Relaxed structures: P63/mcm Zr5Ge3(10-10) on P63/mmc MoSe2(0001)

2 cells of Zr5Ge3(10-10) on 10 of MoSe2(0001), with [0001] along [1-100]; the film is strained by +2.6% and +2.5% in the plane and −1.7% along its normal. The learned potential PET-MAD placed the film on the substrate, for up to three pairs of terminations. DFT then relaxed up to 6 Å on each side of the interface, with the rest of the substrate held and the rest of the film rigid, and the same atoms of each slab alone.

The interface (24 Ge, 40 Mo, 80 Se and 40 Zr atoms), relaxed in r2SCAN+rVV10:
184
Lattice="0 5.733 0 -16.5498 0 0 0 0 50.4" pbc="T T F"
Se -14.89 0.955 6.676
Se -11.58 0.955 6.676
Se -8.27 0.955 6.676
Se -4.96 0.955 6.676
Se -1.65 0.955 6.676
Se -16.545 3.822 6.676
Se -13.235 3.822 6.676
Se -9.925 3.822 6.676
Se -6.615 3.822 6.676
Se -3.305 3.822 6.676
Mo -16.547 1.91 8.331
Mo -13.237 1.91 8.331
Mo -9.927 1.91 8.331
Mo -6.617 1.91 8.331
Mo -3.307 1.91 8.331
Mo -14.892 4.777 8.331
Mo -11.582 4.777 8.331
Mo -8.272 4.777 8.331
Mo -4.962 4.777 8.331
Mo -1.652 4.777 8.331
Se -14.892 0.954 9.98
Se -11.582 0.954 9.98
Se -8.273 0.954 9.98
Se -4.963 0.954 9.98
Se -1.653 0.954 9.98
Se -16.547 3.821 9.98
Se -13.237 3.821 9.98
Se -9.928 3.821 9.98
Se -6.617 3.821 9.98
Se -3.308 3.821 9.98
Se -13.24 1.911 13.265
Se -9.93 1.911 13.265
Se -6.62 1.911 13.265
Se -3.31 1.911 13.265
Se 0 1.911 13.265
Se -14.895 4.777 13.265
Se -11.585 4.777 13.265
Se -8.275 4.777 13.265
Se -4.965 4.777 13.265
Se -1.655 4.777 13.265
Mo -14.895 0.956 14.924
Mo -11.585 0.956 14.924
Mo -8.275 0.956 14.924
Mo -4.965 0.956 14.924
Mo -1.655 0.956 14.924
Mo -13.24 3.822 14.924
Mo -9.93 3.822 14.924
Mo -6.62 3.822 14.924
Mo -3.31 3.822 14.924
Mo 0 3.822 14.924
Se -13.24 1.911 16.583
Se -9.93 1.911 16.583
Se -6.62 1.911 16.583
Se -3.31 1.911 16.583
Se 0 1.911 16.583
Se -14.895 4.777 16.583
Se -11.585 4.777 16.583
Se -8.275 4.777 16.583
Se -4.965 4.777 16.583
Se -1.655 4.777 16.583
Se -14.895 0.956 19.828
Se -11.585 0.956 19.828
Se -8.275 0.956 19.828
Se -4.965 0.956 19.828
Se -1.655 0.956 19.828
Se -13.24 3.822 19.828
Se -9.93 3.822 19.828
Se -6.62 3.822 19.828
Se -3.31 3.822 19.828
Se 0 3.822 19.828
Mo -13.24 1.911 21.487
Mo -9.93 1.911 21.487
Mo -6.62 1.911 21.487
Mo -3.31 1.911 21.487
Mo 0 1.911 21.487
Mo -14.895 4.777 21.487
Mo -11.585 4.777 21.487
Mo -8.275 4.777 21.487
Mo -4.965 4.777 21.487
Mo -1.655 4.777 21.487
Se -14.895 0.956 23.146
Se -11.585 0.956 23.146
Se -8.275 0.956 23.146
Se -4.965 0.956 23.146
Se -1.655 0.956 23.146
Se -13.24 3.822 23.146
Se -9.93 3.822 23.146
Se -6.62 3.822 23.146
Se -3.31 3.822 23.146
Se 0 3.822 23.146
Se -13.191 1.897 26.3
Se -3.324 1.933 26.337
Se -0.009 1.923 26.333
Se -14.875 4.8 26.338
Se -5.008 4.764 26.299
Se -1.64 4.79 26.332
Se -6.639 1.881 26.426
Se -11.56 4.748 26.427
Se -9.902 1.88 26.456
Se -8.297 4.747 26.456
Mo -4.936 0.874 27.992
Mo -14.832 1.019 27.967
Mo -1.675 0.968 27.979
Mo -13.263 3.742 27.993
Mo -16.524 3.835 27.979
Mo -3.367 3.886 27.966
Mo -8.263 0.91 28.112
Mo -11.635 0.971 28.056
Mo -9.936 3.776 28.112
Mo -6.563 3.837 28.055
Se -13.275 1.907 29.75
Se -0.037 1.939 29.663
Se -3.302 2.002 29.701
Se -4.923 4.774 29.749
Se -1.613 4.806 29.663
Se -14.897 4.868 29.7
Se -9.961 1.825 29.793
Se -6.481 1.871 29.758
Se -11.717 4.738 29.76
Se -8.236 4.691 29.793
Zr -8.058 0.699 31.811
Zr -10.133 3.565 31.81
Zr -16.302 0.397 31.891
Zr -1.888 3.264 31.891
Zr -4.958 1.953 32.189
Zr -13.231 4.82 32.19
Zr -13.236 1.951 32.474
Zr -4.954 4.818 32.474
Ge -2.442 0.476 32.753
Ge -10.745 0.576 32.758
Ge -15.748 3.342 32.753
Ge -7.445 3.443 32.757
Ge -14.821 0.464 34.287
Ge -6.565 0.603 34.264
Ge -3.369 3.332 34.288
Ge -11.624 3.47 34.265
Zr -0.8 1.923 34.633
Zr -9.121 2.002 34.612
Zr -0.84 4.79 34.634
Zr -9.069 4.869 34.613
Zr -12.202 0.548 35.237
Zr -3.927 0.521 35.221
Zr -14.263 3.387 35.22
Zr -5.988 3.414 35.236
Zr -15.38 0.529 36.945
Ge -10.033 0.533 36.947
Zr -7.105 0.529 36.945
Ge -1.758 0.533 36.947
Ge -16.433 3.396 36.946
Zr -11.081 3.399 36.946
Ge -8.158 3.396 36.946
Zr -2.806 3.399 36.946
Zr -12.198 0.532 38.668
Zr -3.923 0.532 38.668
Zr -14.266 3.397 38.665
Zr -5.991 3.397 38.665
Zr -9.091 4.83 39.249
Zr -0.816 4.83 39.249
Zr -9.093 1.964 39.251
Zr -0.818 1.964 39.251
Ge -14.85 0.529 39.608
Ge -6.575 0.529 39.608
Ge -11.613 3.399 39.609
Ge -3.338 3.399 39.609
Ge -10.707 0.529 41.183
Ge -2.432 0.529 41.183
Ge -15.758 3.397 41.187
Ge -7.484 3.397 41.187
Zr -13.231 1.962 41.463
Zr -4.956 1.962 41.463
Zr -13.232 4.829 41.467
Zr -4.957 4.829 41.467
Zr -16.354 0.532 42.037
Zr -8.079 0.532 42.037
Zr -10.114 3.395 42.038
Zr -1.839 3.395 42.038
Zr -11.603 0.535 43.75
Zr -3.328 0.535 43.75
Ge -14.33 0.533 43.779
Ge -6.055 0.533 43.779
Zr -14.865 3.4 43.755
Ge -12.14 3.395 43.776
Zr -6.59 3.4 43.755
Ge -3.865 3.395 43.776

The strained slab of P63/mcm Zr5Ge3(10-10) alone (24 Ge and 40 Zr atoms), relaxed in r2SCAN+rVV10:
64
Lattice="0 5.733 0 -16.5498 0 0 0 0 25.6" pbc="T T F"
Zr -16.192 0.523 6.938
Zr -7.917 0.523 6.938
Zr -10.267 3.391 6.939
Zr -1.992 3.391 6.939
Ge -10.693 0.524 7.235
Ge -2.418 0.524 7.235
Ge -15.766 3.389 7.234
Ge -7.491 3.39 7.234
Zr -13.229 1.956 7.329
Zr -4.954 1.956 7.329
Zr -13.229 4.823 7.329
Zr -4.954 4.822 7.328
Ge -14.776 0.522 9.265
Ge -6.501 0.522 9.265
Ge -11.683 3.389 9.266
Ge -3.408 3.389 9.266
Zr -9.092 1.955 9.487
Zr -0.817 1.955 9.486
Zr -9.091 4.822 9.487
Zr -0.816 4.822 9.487
Zr -12.105 0.522 10.035
Zr -3.83 0.522 10.035
Zr -14.353 3.389 10.035
Zr -6.079 3.389 10.035
Zr -15.377 0.519 11.859
Ge -10.03 0.524 11.861
Zr -7.102 0.519 11.859
Ge -1.755 0.524 11.861
Ge -16.43 3.387 11.861
Zr -11.078 3.39 11.861
Ge -8.155 3.387 11.861
Zr -2.803 3.39 11.861
Zr -12.195 0.522 13.583
Zr -3.92 0.522 13.583
Zr -14.263 3.387 13.58
Zr -5.988 3.387 13.58
Zr -9.09 1.954 14.166
Zr -0.815 1.954 14.166
Zr -9.088 4.821 14.164
Zr -0.813 4.821 14.164
Ge -14.847 0.52 14.523
Ge -6.572 0.52 14.523
Ge -11.61 3.389 14.524
Ge -3.335 3.389 14.524
Ge -10.704 0.519 16.098
Ge -2.429 0.519 16.098
Ge -15.756 3.387 16.102
Ge -7.481 3.387 16.102
Zr -13.228 1.953 16.378
Zr -4.953 1.953 16.378
Zr -13.229 4.819 16.381
Zr -4.954 4.819 16.381
Zr -16.351 0.522 16.951
Zr -8.076 0.522 16.951
Zr -10.111 3.386 16.953
Zr -1.836 3.386 16.953
Ge -14.327 0.523 18.694
Zr -11.6 0.526 18.665
Ge -6.052 0.523 18.694
Zr -3.325 0.526 18.665
Zr -14.862 3.39 18.669
Ge -12.137 3.386 18.691
Zr -6.587 3.39 18.669
Ge -3.862 3.386 18.691

The interface (24 Ge, 40 Mo, 80 Se and 40 Zr atoms), relaxed in r2SCAN+rVV10:
184
Lattice="0 5.733 0 -16.5498 0 0 0 0 50.4" pbc="T T F"
Se -14.89 0.955 6.526
Se -11.58 0.955 6.526
Se -8.27 0.955 6.526
Se -4.96 0.955 6.526
Se -1.65 0.955 6.526
Se -16.545 3.822 6.526
Se -13.235 3.822 6.526
Se -9.925 3.822 6.526
Se -6.615 3.822 6.526
Se -3.305 3.822 6.526
Mo -16.547 1.91 8.18
Mo -13.237 1.91 8.18
Mo -9.927 1.91 8.18
Mo -6.617 1.91 8.18
Mo -3.307 1.91 8.18
Mo -14.892 4.777 8.18
Mo -11.582 4.777 8.18
Mo -8.272 4.777 8.18
Mo -4.962 4.777 8.18
Mo -1.652 4.777 8.18
Se -14.892 0.954 9.829
Se -11.582 0.954 9.829
Se -8.273 0.954 9.829
Se -4.963 0.954 9.829
Se -1.653 0.954 9.829
Se -16.547 3.821 9.829
Se -13.237 3.821 9.829
Se -9.928 3.821 9.829
Se -6.617 3.821 9.829
Se -3.308 3.821 9.829
Se -13.24 1.911 13.114
Se -9.93 1.911 13.114
Se -6.62 1.911 13.114
Se -3.31 1.911 13.114
Se 0 1.911 13.114
Se -14.895 4.777 13.114
Se -11.585 4.777 13.114
Se -8.275 4.777 13.114
Se -4.965 4.777 13.114
Se -1.655 4.777 13.114
Mo -14.895 0.956 14.774
Mo -11.585 0.956 14.774
Mo -8.275 0.956 14.774
Mo -4.965 0.956 14.774
Mo -1.655 0.956 14.774
Mo -13.24 3.822 14.774
Mo -9.93 3.822 14.774
Mo -6.62 3.822 14.774
Mo -3.31 3.822 14.774
Mo 0 3.822 14.774
Se -13.24 1.911 16.433
Se -9.93 1.911 16.433
Se -6.62 1.911 16.433
Se -3.31 1.911 16.433
Se 0 1.911 16.433
Se -14.895 4.777 16.433
Se -11.585 4.777 16.433
Se -8.275 4.777 16.433
Se -4.965 4.777 16.433
Se -1.655 4.777 16.433
Se -14.895 0.956 19.677
Se -11.585 0.956 19.677
Se -8.275 0.956 19.677
Se -4.965 0.956 19.677
Se -1.655 0.956 19.677
Se -13.24 3.822 19.677
Se -9.93 3.822 19.677
Se -6.62 3.822 19.677
Se -3.31 3.822 19.677
Se 0 3.822 19.677
Mo -13.24 1.911 21.337
Mo -9.93 1.911 21.337
Mo -6.62 1.911 21.337
Mo -3.31 1.911 21.337
Mo 0 1.911 21.337
Mo -14.895 4.777 21.337
Mo -11.585 4.777 21.337
Mo -8.275 4.777 21.337
Mo -4.965 4.777 21.337
Mo -1.655 4.777 21.337
Se -14.895 0.956 22.996
Se -11.585 0.956 22.996
Se -8.275 0.956 22.996
Se -4.965 0.956 22.996
Se -1.655 0.956 22.996
Se -13.24 3.822 22.996
Se -9.93 3.822 22.996
Se -6.62 3.822 22.996
Se -3.31 3.822 22.996
Se 0 3.822 22.996
Se -13.292 1.888 26.237
Se -9.963 1.878 26.223
Se -6.647 1.913 26.207
Se -3.359 1.932 26.218
Se -11.625 4.741 26.203
Se -14.95 4.771 26.227
Se -8.316 4.768 26.226
Se -5.013 4.787 26.241
Se -0.02 1.915 26.272
Se -1.655 4.805 26.254
Mo -14.922 0.907 27.916
Mo -11.627 0.906 27.866
Mo -8.275 0.954 27.869
Mo -5.018 0.985 27.893
Mo -1.719 1.005 27.893
Mo -16.548 3.828 27.934
Mo -13.301 3.828 27.861
Mo -9.977 3.795 27.873
Mo -6.681 3.795 27.882
Mo -3.334 3.843 27.868
Se -9.973 1.856 29.527
Se -11.622 4.733 29.539
Se -5.021 4.763 29.547
Se -13.258 1.915 29.556
Se -6.644 1.923 29.601
Se -0.019 1.883 29.604
Se -3.395 1.973 29.56
Se -14.913 4.755 29.637
Se -8.337 4.785 29.569
Se -1.677 4.822 29.551
Zr -12.876 3.456 31.948
Zr -9.157 0.534 32
Zr -0.985 0.534 31.983
Zr -4.583 3.354 32.009
Ge -3.735 0.464 32.217
Ge -11.951 0.568 32.217
Ge -1.818 3.331 32.214
Ge -10.107 3.441 32.218
Zr -14.138 0.541 33.804
Zr -5.892 0.511 33.806
Zr -16.214 3.398 33.811
Zr -7.941 3.39 33.81
Zr -2.776 1.927 34.433
Zr -11.045 1.978 34.427
Zr -11.046 4.844 34.436
Zr -2.771 4.793 34.428
Ge -13.57 3.408 34.648
Ge -8.524 0.536 34.684
Ge -0.238 0.516 34.659
Ge -5.304 3.374 34.679
Ge -12.666 0.534 36.288
Ge -4.397 0.504 36.286
Ge -9.428 3.394 36.289
Ge -1.151 3.379 36.288
Zr -15.182 1.96 36.612
Zr -6.908 1.953 36.623
Zr -15.181 4.825 36.613
Zr -6.918 4.819 36.623
Zr -10.016 0.522 37.222
Zr -1.741 0.522 37.222
Zr -12.082 3.385 37.221
Zr -3.807 3.385 37.221
Ge -16.123 0.526 38.945
Zr -13.195 0.521 38.943
Ge -7.848 0.526 38.945
Zr -4.92 0.521 38.943
Ge -14.248 3.389 38.944
Zr -8.896 3.392 38.944
Ge -5.973 3.389 38.944
Zr -0.621 3.392 38.944
Zr -9.993 0.526 40.675
Zr -1.718 0.526 40.675
Zr -12.105 3.391 40.672
Zr -3.83 3.391 40.672
Zr -15.186 1.957 41.299
Zr -6.911 1.957 41.299
Zr -15.184 4.823 41.298
Zr -6.909 4.823 41.298
Ge -12.616 0.524 41.563
Ge -4.342 0.524 41.563
Ge -9.48 3.395 41.562
Ge -1.205 3.395 41.562
Ge -8.524 0.529 43.34
Ge -0.249 0.529 43.34
Ge -13.57 3.391 43.335
Ge -5.295 3.391 43.335
Zr -11.049 1.959 43.478
Zr -2.774 1.959 43.478
Zr -11.053 4.829 43.479
Zr -2.778 4.829 43.479
Zr -14.091 0.524 43.898
Zr -5.816 0.524 43.898
Zr -16.283 3.396 43.896
Zr -8.008 3.396 43.896

The strained slab of P63/mcm Zr5Ge3(10-10) alone (24 Ge and 40 Zr atoms), relaxed in r2SCAN+rVV10:
64
Lattice="0 5.733 0 -16.5498 0 0 0 0 25.6" pbc="T T F"
Ge -12.146 0.525 6.875
Zr -9.421 0.527 6.913
Ge -3.871 0.525 6.875
Zr -1.146 0.527 6.913
Zr -12.753 3.392 6.912
Ge -10.028 3.391 6.875
Zr -4.478 3.392 6.912
Ge -1.753 3.391 6.875
Zr -14.19 0.524 8.615
Zr -5.915 0.524 8.615
Zr -16.259 3.39 8.615
Zr -7.984 3.39 8.615
Zr -11.087 1.957 9.184
Zr -2.812 1.957 9.184
Zr -11.087 4.824 9.184
Zr -2.812 4.824 9.184
Ge -8.553 0.524 9.495
Ge -0.279 0.524 9.495
Ge -13.621 3.391 9.494
Ge -5.346 3.391 9.494
Ge -12.697 0.523 11.078
Ge -4.422 0.523 11.078
Ge -9.476 3.391 11.079
Ge -1.201 3.391 11.079
Zr -15.224 1.958 11.43
Zr -6.949 1.958 11.43
Zr -15.224 4.824 11.431
Zr -6.949 4.824 11.431
Zr -10.054 0.525 12.02
Zr -1.779 0.525 12.02
Zr -12.12 3.387 12.019
Zr -3.845 3.387 12.019
Ge -16.161 0.528 13.743
Zr -13.233 0.524 13.741
Ge -7.886 0.528 13.743
Zr -4.958 0.524 13.741
Ge -14.287 3.391 13.742
Zr -8.934 3.394 13.742
Ge -6.012 3.391 13.742
Zr -0.66 3.394 13.742
Zr -10.032 0.529 15.473
Zr -1.757 0.529 15.473
Zr -12.143 3.394 15.47
Zr -3.868 3.394 15.47
Zr -15.224 1.96 16.097
Zr -6.949 1.96 16.097
Zr -15.223 4.825 16.096
Zr -6.948 4.825 16.096
Ge -12.655 0.526 16.361
Ge -4.38 0.526 16.361
Ge -9.518 3.397 16.361
Ge -1.243 3.397 16.361
Ge -8.562 0.531 18.138
Ge -0.287 0.531 18.138
Ge -13.609 3.394 18.133
Ge -5.334 3.394 18.133
Zr -11.087 1.962 18.277
Zr -2.812 1.962 18.277
Zr -11.091 4.831 18.277
Zr -2.816 4.831 18.277
Zr -14.129 0.526 18.697
Zr -5.854 0.526 18.697
Zr -16.321 3.398 18.694
Zr -8.046 3.398 18.694

The interface (24 Ge, 40 Mo, 80 Se and 40 Zr atoms), relaxed in r2SCAN+rVV10:
184
Lattice="0 5.733 0 -16.5498 0 0 0 0 51.2" pbc="T T F"
Se -14.89 0.955 6.859
Se -11.58 0.955 6.859
Se -8.27 0.955 6.859
Se -4.96 0.955 6.859
Se -1.65 0.955 6.859
Se -16.545 3.822 6.859
Se -13.235 3.822 6.859
Se -9.925 3.822 6.859
Se -6.615 3.822 6.859
Se -3.305 3.822 6.859
Mo -16.547 1.91 8.514
Mo -13.237 1.91 8.514
Mo -9.927 1.91 8.514
Mo -6.617 1.91 8.514
Mo -3.307 1.91 8.514
Mo -14.892 4.777 8.514
Mo -11.582 4.777 8.514
Mo -8.272 4.777 8.514
Mo -4.962 4.777 8.514
Mo -1.652 4.777 8.514
Se -14.892 0.954 10.163
Se -11.582 0.954 10.163
Se -8.273 0.954 10.163
Se -4.963 0.954 10.163
Se -1.653 0.954 10.163
Se -16.547 3.821 10.163
Se -13.237 3.821 10.163
Se -9.928 3.821 10.163
Se -6.617 3.821 10.163
Se -3.308 3.821 10.163
Se -13.24 1.911 13.447
Se -9.93 1.911 13.447
Se -6.62 1.911 13.447
Se -3.31 1.911 13.447
Se 0 1.911 13.447
Se -14.895 4.777 13.447
Se -11.585 4.777 13.447
Se -8.275 4.777 13.447
Se -4.965 4.777 13.447
Se -1.655 4.777 13.447
Mo -14.895 0.956 15.107
Mo -11.585 0.956 15.107
Mo -8.275 0.956 15.107
Mo -4.965 0.956 15.107
Mo -1.655 0.956 15.107
Mo -13.24 3.822 15.107
Mo -9.93 3.822 15.107
Mo -6.62 3.822 15.107
Mo -3.31 3.822 15.107
Mo 0 3.822 15.107
Se -13.24 1.911 16.766
Se -9.93 1.911 16.766
Se -6.62 1.911 16.766
Se -3.31 1.911 16.766
Se 0 1.911 16.766
Se -14.895 4.777 16.766
Se -11.585 4.777 16.766
Se -8.275 4.777 16.766
Se -4.965 4.777 16.766
Se -1.655 4.777 16.766
Se -14.895 0.956 20.01
Se -11.585 0.956 20.01
Se -8.275 0.956 20.01
Se -4.965 0.956 20.01
Se -1.655 0.956 20.01
Se -13.24 3.822 20.01
Se -9.93 3.822 20.01
Se -6.62 3.822 20.01
Se -3.31 3.822 20.01
Se 0 3.822 20.01
Mo -13.24 1.911 21.67
Mo -9.93 1.911 21.67
Mo -6.62 1.911 21.67
Mo -3.31 1.911 21.67
Mo 0 1.911 21.67
Mo -14.895 4.777 21.67
Mo -11.585 4.777 21.67
Mo -8.275 4.777 21.67
Mo -4.965 4.777 21.67
Mo -1.655 4.777 21.67
Se -14.895 0.956 23.329
Se -11.585 0.956 23.329
Se -8.275 0.956 23.329
Se -4.965 0.956 23.329
Se -1.655 0.956 23.329
Se -13.24 3.822 23.329
Se -9.93 3.822 23.329
Se -6.62 3.822 23.329
Se -3.31 3.822 23.329
Se 0 3.822 23.329
Se -13.289 1.916 26.521
Se -9.943 1.896 26.478
Se -6.591 1.924 26.547
Se -11.635 4.764 26.479
Se -8.266 4.772 26.501
Se -0.043 1.952 26.596
Se -14.93 4.776 26.572
Se -4.949 4.823 26.62
Se -1.665 4.829 26.612
Se -3.339 1.911 26.65
Mo -11.629 0.932 28.133
Mo -8.262 0.96 28.145
Mo -9.98 3.818 28.117
Mo -14.916 0.981 28.208
Mo -13.224 3.815 28.185
Mo -6.632 3.814 28.199
Mo -5.051 0.995 28.295
Mo -1.645 0.987 28.296
Mo -3.293 3.853 28.263
Mo -0.027 3.853 28.265
Se -9.966 1.895 29.723
Se -14.867 4.8 29.849
Se -8.327 4.779 29.762
Se -13.246 1.864 29.912
Se -3.343 1.945 29.94
Se -4.967 4.74 29.949
Se -11.585 4.801 29.887
Se -16.502 1.962 29.957
Se -6.749 1.999 30.043
Se -1.67 4.831 29.98
Zr -4.881 1.048 32.212
Zr -12.997 3.934 32.24
Ge -7.358 5.335 32.325
Ge -2.212 2.449 32.39
Ge -10.482 2.544 32.367
Ge -15.723 5.334 32.361
Zr -13.052 1.105 32.536
Zr -4.859 3.948 32.55
Zr -16.163 2.384 32.935
Zr -7.787 2.412 32.86
Zr -1.785 5.253 32.952
Zr -9.958 5.316 33.228
Ge -5.826 2.4 34.778
Ge -14.106 2.498 34.792
Ge -12.177 5.263 34.806
Ge -3.895 5.376 34.792
Zr -11.222 2.404 34.904
Zr -2.973 2.476 34.873
Zr -15.024 5.336 34.868
Zr -6.795 5.283 34.906
Zr -8.002 2.437 36.511
Zr -16.261 2.457 36.544
Zr -10.049 5.307 36.584
Zr -1.765 5.332 36.56
Zr -13.151 1.017 37.145
Zr -4.876 1.017 37.145
Zr -13.153 3.883 37.146
Zr -4.879 3.883 37.146
Ge -10.629 2.453 37.51
Ge -2.354 2.453 37.51
Ge -15.681 5.319 37.51
Ge -7.406 5.319 37.51
Ge -14.768 2.449 39.034
Ge -6.493 2.449 39.034
Ge -11.544 5.321 39.036
Ge -3.269 5.321 39.036
Zr -9.017 1.018 39.402
Zr -0.742 1.018 39.402
Zr -9.018 3.885 39.4
Zr -0.743 3.885 39.4
Zr -12.134 2.449 39.988
Zr -3.859 2.449 39.988
Zr -14.182 5.313 39.987
Zr -5.907 5.313 39.987
Zr -15.297 2.447 41.688
Zr -7.022 2.447 41.688
Ge -9.989 2.451 41.724
Ge -1.714 2.451 41.724
Ge -16.325 5.317 41.723
Zr -11.012 5.321 41.688
Ge -8.05 5.317 41.723
Zr -2.737 5.321 41.688
Zr -12.136 2.45 43.474
Zr -3.861 2.45 43.474
Zr -14.181 5.321 43.472
Zr -5.906 5.321 43.472
Zr -9.013 1.023 43.984
Zr -0.738 1.023 43.984
Zr -9.024 3.885 43.982
Zr -0.749 3.885 43.982
Ge -14.791 2.454 44.369
Ge -6.516 2.454 44.369
Ge -11.526 5.318 44.367
Ge -3.251 5.318 44.367

The strained slab of P63/mcm Zr5Ge3(10-10) alone (24 Ge and 40 Zr atoms), relaxed in r2SCAN+rVV10:
64
Lattice="0 5.733 0 -16.5498 0 0 0 0 25.6" pbc="T T F"
Ge -10.655 2.438 6.703
Ge -2.38 2.437 6.703
Ge -15.66 5.304 6.703
Ge -7.385 5.304 6.703
Zr -13.158 1.005 7.109
Zr -4.883 1.005 7.109
Zr -13.158 3.871 7.107
Zr -4.883 3.872 7.107
Zr -16.275 2.438 7.559
Zr -8.001 2.438 7.559
Zr -10.039 5.305 7.559
Zr -1.764 5.305 7.559
Ge -14.156 2.439 9.354
Zr -11.227 2.438 9.378
Ge -5.881 2.439 9.354
Zr -2.953 2.438 9.378
Zr -15.087 5.305 9.378
Ge -12.159 5.304 9.353
Zr -6.812 5.305 9.378
Ge -3.884 5.304 9.354
Zr -16.279 2.439 11.1
Zr -8.004 2.439 11.1
Zr -10.037 5.306 11.1
Zr -1.762 5.306 11.1
Zr -13.155 1.005 11.671
Zr -4.88 1.005 11.671
Zr -13.157 3.871 11.673
Zr -4.882 3.871 11.673
Ge -10.633 2.441 12.036
Ge -2.358 2.441 12.036
Ge -15.685 5.307 12.037
Ge -7.41 5.307 12.037
Ge -14.771 2.437 13.561
Ge -6.496 2.437 13.561
Ge -11.548 5.309 13.562
Ge -3.273 5.309 13.562
Zr -9.02 1.006 13.928
Zr -0.745 1.006 13.928
Zr -9.022 3.873 13.926
Zr -0.747 3.873 13.926
Zr -12.137 2.437 14.515
Zr -3.862 2.437 14.515
Zr -14.185 5.301 14.514
Zr -5.91 5.301 14.514
Zr -15.301 2.435 16.215
Zr -7.026 2.435 16.215
Ge -16.329 5.305 16.249
Zr -11.015 5.309 16.215
Ge -8.054 5.305 16.249
Zr -2.74 5.309 16.215
Ge -9.992 2.439 16.251
Ge -1.717 2.439 16.251
Zr -12.139 2.438 18
Zr -3.865 2.438 18
Zr -14.185 5.309 17.998
Zr -5.91 5.309 17.998
Zr -9.017 1.01 18.51
Zr -0.742 1.01 18.51
Zr -9.027 3.873 18.508
Zr -0.752 3.873 18.508
Ge -14.794 2.442 18.896
Ge -6.519 2.442 18.896
Ge -11.53 5.306 18.893
Ge -3.255 5.306 18.893
